Relaxed structures: AgIn with Pt on 4 of 10 Ag sites and Sb on 4 of 10 In sites

The cell and atoms relaxed within their starting symmetry. The learned potential PET-MAD chose the sites of any additives.

The crystal (Ag3In3Pt2Sb2), relaxed in r2SCAN:
{"group": "Cm", "cell": {"a": 14.758, "b": 4.322, "c": 7.51, "beta": 117.53}, "sites": [["Ag", "2a", 0.0291, 0, 0.0394], ["Ag", "2a", 0.1218, 0.5, 0.3092], ["Ag", "2a", 0.1363, 0, 0.5619], ["In", "2a", 0.1134, 0.5, 0.8803], ["In", "2a", 0.2533, 0, 0.3352], ["In", "2a", 0.2829, 0.5, 0.7593], ["Pt", "2a", 0.3075, 0.5, 0.1764], ["Pt", "2a", 0.403, 0, 0.7493], ["Sb", "2a", 0.4048, 0, 0.1178], ["Sb", "2a", 0.4481, 0.5, 0.5711]]}
